Relaxed crystal structures

V2CP (P63/mmc), relaxed in r2SCAN:
{"group": "P6_3/mmc", "cell": {"a": 3.068, "c": 10.817}, "sites": [["V", "4f", "1/3", "2/3", 0.5984], ["C", "2a", 0, 0, 0], ["P", "2c", "1/3", "2/3", 0.25]]}
